Relaxed crystal structures

Y2O2(O2) (C2/m), relaxed in PBE0:
{"group": "C2/m", "cell": {"a": 6.765, "b": 3.704, "c": 6.173, "beta": 96.21}, "sites": [["Y", "4i", 0.1838, 0, 0.2288], ["O", "4i", 0.1472, 0, 0.8551], ["O", "4i", 0.4097, 0, 0.5529]]}
